Relaxed structures: P-6m2 NbN(10-10) on Ia-3 Gd2O3(110)

9 cells of NbN(10-10) on 1 of Gd2O3(110), with [1-21-9] along [1-1-1]; the film is strained by +4.9% and +1.5% in the plane and −1.7% along its normal. The learned potential PET-MAD placed the film on the substrate, for up to three pairs of terminations. DFT then relaxed up to 6 Å on each side of the interface, with the rest of the substrate held and the rest of the film rigid, and the same atoms of each slab alone.

The interface (40 Gd, 45 N, 45 Nb and 60 O atoms), relaxed in r2SCAN+rVV10:
190
Lattice="9.281 0 0 -3.0936 8.7502 0 0 0 43.2" pbc="T T F"
O 3.855 2.333 6.649
O 0.876 4.303 6.583
Gd 4.344 0.209 6.783
O 6.716 5.975 6.814
O 2.48 7.079 6.863
Gd 1.564 2.264 6.958
Gd 4.66 6.597 6.973
Gd -1.237 4.229 7.119
O 2.286 0.023 7.184
O -0.645 2.017 7.155
Gd 1.751 5.41 8.277
O 5.312 7.934 8.491
O 5.322 0.85 8.565
O 4.087 5.288 8.554
Gd -1.749 7.345 8.567
Gd 4.469 3.035 8.658
O 6.683 3.417 8.789
O -0.466 5.474 8.802
Gd 7.563 1.28 8.889
O 2.132 3.162 8.858
O -0.739 8.64 10.202
O 2.097 6.539 10.281
Gd 4.433 6.73 10.327
O -0.471 2.337 10.459
Gd -1.538 4.38 10.541
Gd 4.632 0 10.552
O 6.663 6.421 10.601
Gd 1.75 2.035 10.767
O 4.095 2.215 10.775
O 6.93 0.077 10.859
Gd -1.353 7.519 12.14
O 6.676 3.268 12.212
O 4.104 5.64 12.225
O -0.489 5.319 12.306
Gd 7.928 1.368 12.378
O 2.084 3.5 12.45
Gd 1.741 5.743 12.378
O 0.856 0.821 12.544
O 0.856 7.937 12.531
Gd 4.447 3.418 12.616
Gd 7.54 4.512 14.035
O -2.355 6.801 14.048
O 3.95 8.743 13.953
O 3.833 1.873 14.178
Gd 1.547 2.188 14.273
Gd 4.641 6.563 14.273
O -0.739 2.502 14.367
O 2.355 6.324 14.498
Gd 1.741 8.613 14.51
O 5.331 4.383 14.592
Gd 7.928 0.957 15.93
O 2.238 3.554 16.001
O -0.856 5.189 16.014
O 1.01 0.875 16.095
Gd 4.447 3.007 16.167
Gd -1.741 7.382 16.167
O 0.489 7.807 16.239
O 5.699 1.107 16.333
O 5.177 7.485 16.32
Gd 1.353 5.606 16.405
O 5.448 4.3 17.742
O 8.271 2.14 17.837
Gd 1.353 2.325 17.824
O 2.605 6.7 17.967
Gd 4.641 0 18.061
Gd -1.547 4.375 18.061
O 3.582 2.05 18.156
Gd 4.835 6.426 18.299
O -2.083 6.61 18.287
O 0.739 4.45 18.381
Gd 4.819 3.144 19.744
O 1.034 1.272 19.814
O 0.471 7.655 19.792
O 5.687 0.951 19.88
Gd 7.91 1.328 19.937
Gd 1.758 5.773 19.943
O 5.211 7.848 20.024
O 7.055 3.576 20.127
O 3.942 5.196 20.07
Gd -1.745 7.792 20.192
Gd 4.44 0.17 21.638
O 0.913 4.441 21.596
O 3.792 2.424 21.661
Gd 1.534 2.211 21.811
O 7.022 6.252 21.845
Gd 4.642 6.49 21.884
O 2.397 6.926 21.898
O 8.565 1.914 21.987
Gd -1.316 4.184 22.057
O 2.198 0.074 22.236
O 3.947 4.933 23.297
O 5.322 7.938 23.449
O 5.44 0.86 23.457
Gd 1.845 5.419 23.458
O 6.784 3.332 23.612
Gd -1.85 7.488 23.666
Gd 4.696 2.958 23.817
Gd 7.525 1.126 23.869
O 1.16 3.19 24.005
O -0.186 6.081 24.259
Nb 1.039 3.137 25.86
N 0.093 1.282 26.04
N 1.926 5.219 26.003
N 2.959 2.251 26.078
N -1.982 7.158 26.107
N 6.697 0.354 26.202
N 5.585 3.25 26.238
Nb -0.059 6.161 26.218
N 0.813 8.122 26.166
N -0.807 4.16 26.281
N 4.607 6.146 26.269
Nb 2.056 0.294 26.802
Nb 4.779 1.269 26.814
Nb 6.458 5.183 26.849
Nb 2.709 7.126 26.822
Nb 5.435 8.093 26.801
Nb 7.555 2.306 26.929
Nb 3.719 4.237 26.866
N 3.36 0.794 28.502
N 6.121 1.767 28.543
N 1.344 6.616 28.516
N 4.055 7.608 28.524
N -2.44 8.593 28.491
N -0.494 2.698 28.646
N 2.396 3.746 28.57
N 5.089 4.693 28.55
N -1.508 5.648 28.561
Nb 1.47 1.789 29.311
Nb 0.447 4.667 29.301
Nb 5.953 6.629 29.35
Nb -0.579 7.585 29.307
Nb 2.166 8.561 29.343
Nb 8.008 0.797 29.364
Nb 4.221 2.75 29.356
Nb 6.976 3.717 29.369
Nb 3.192 5.658 29.35
N 6.632 0.308 31.018
N 0.101 1.28 31.018
N 2.851 2.252 31.018
N 5.601 3.225 31.018
N -0.93 4.197 31.018
N 1.82 5.169 31.018
N 4.57 6.142 31.018
N -1.961 7.114 31.018
N 0.789 8.086 31.018
Nb 1.99 0.308 31.848
Nb 4.74 1.28 31.848
Nb 7.49 2.252 31.848
Nb 0.959 3.225 31.848
Nb 3.709 4.197 31.848
Nb 6.459 5.169 31.848
Nb -0.072 6.141 31.848
Nb 2.678 7.114 31.848
Nb 5.428 8.086 31.848
N 3.363 0.794 33.519
N 6.113 1.767 33.519
N -0.418 2.739 33.519
N 2.332 3.711 33.519
N 5.082 4.683 33.519
N -1.449 5.656 33.519
N 1.301 6.628 33.519
N 4.051 7.6 33.519
N -2.48 8.572 33.519
Nb 8.006 0.794 34.367
Nb 1.475 1.766 34.367
Nb 4.225 2.738 34.367
Nb 6.975 3.71 34.367
Nb 0.443 4.683 34.367
Nb 3.193 5.655 34.367
Nb 5.943 6.627 34.367
Nb -0.588 7.599 34.367
Nb 2.162 8.571 34.367
N 6.631 0.306 36.072
N 0.1 1.278 36.072
N 2.85 2.251 36.072
N 5.6 3.223 36.072
N -0.931 4.195 36.072
N 1.819 5.167 36.072
N 4.569 6.14 36.072
N -1.963 7.112 36.072
N 0.787 8.084 36.072
Nb 1.992 0.307 36.787
Nb 4.742 1.279 36.787
Nb 7.492 2.251 36.787
Nb 0.961 3.224 36.787
Nb 3.711 4.196 36.787
Nb 6.461 5.168 36.787
Nb -0.07 6.14 36.787
Nb 2.68 7.113 36.787
Nb 5.43 8.085 36.787

The strained slab of P-6m2 NbN(10-10) alone (45 N and 45 Nb atoms), relaxed in r2SCAN+rVV10:
90
Lattice="9.281 0 0 -3.0936 8.7502 0 0 0 24" pbc="T T F"
N 6.679 0.381 6.756
N 0.148 1.353 6.756
N 2.898 2.325 6.756
N 5.648 3.298 6.756
N -0.883 4.27 6.756
N 1.867 5.242 6.756
N 4.617 6.214 6.756
N -1.914 7.187 6.756
N 0.836 8.159 6.756
Nb 2.039 0.382 7.303
Nb 4.789 1.354 7.303
Nb 7.538 2.326 7.303
Nb 1.008 3.298 7.303
Nb 3.757 4.27 7.303
Nb 6.507 5.243 7.303
Nb -0.024 6.215 7.303
Nb 2.726 7.187 7.303
Nb 5.476 8.159 7.303
N 3.414 0.867 9.054
N 6.164 1.839 9.054
N -0.367 2.812 9.054
N 2.383 3.784 9.054
N 5.132 4.756 9.054
N -1.399 5.729 9.054
N 1.351 6.701 9.054
N 4.101 7.673 9.054
N -2.43 8.645 9.054
Nb 8.054 0.867 9.861
Nb 1.523 1.839 9.861
Nb 4.273 2.812 9.861
Nb 7.023 3.784 9.861
Nb 0.492 4.756 9.861
Nb 3.242 5.728 9.861
Nb 5.992 6.701 9.861
Nb -0.539 7.673 9.861
Nb 2.211 8.645 9.861
N 6.68 0.381 11.541
N 0.149 1.353 11.541
N 2.899 2.326 11.541
N 5.648 3.298 11.541
N -0.883 4.27 11.541
N 1.867 5.242 11.541
N 4.617 6.215 11.541
N -1.914 7.187 11.541
N 0.836 8.159 11.541
Nb 2.038 0.381 12.371
Nb 4.788 1.353 12.371
Nb 7.538 2.325 12.371
Nb 1.007 3.298 12.371
Nb 3.756 4.27 12.371
Nb 6.506 5.242 12.371
Nb -0.025 6.214 12.371
Nb 2.725 7.187 12.371
Nb 5.475 8.159 12.371
N 3.411 0.868 14.042
N 6.161 1.84 14.042
N -0.37 2.812 14.042
N 2.38 3.784 14.042
N 5.13 4.756 14.042
N -1.401 5.729 14.042
N 1.348 6.701 14.042
N 4.098 7.673 14.042
N -2.433 8.645 14.042
Nb 8.053 0.867 14.891
Nb 1.522 1.839 14.891
Nb 4.272 2.811 14.891
Nb 7.022 3.783 14.891
Nb 0.491 4.755 14.891
Nb 3.241 5.728 14.891
Nb 5.991 6.7 14.891
Nb -0.54 7.672 14.891
Nb 2.21 8.644 14.891
N 6.679 0.379 16.595
N 0.148 1.351 16.595
N 2.897 2.324 16.595
N 5.647 3.296 16.595
N -0.884 4.268 16.595
N 1.866 5.24 16.595
N 4.616 6.213 16.595
N -1.915 7.185 16.595
N 0.835 8.157 16.595
Nb 2.04 0.38 17.31
Nb 4.79 1.352 17.31
Nb 7.54 2.324 17.31
Nb 1.009 3.297 17.31
Nb 3.759 4.269 17.31
Nb 6.509 5.241 17.31
Nb -0.022 6.213 17.31
Nb 2.727 7.186 17.31
Nb 5.477 8.158 17.31
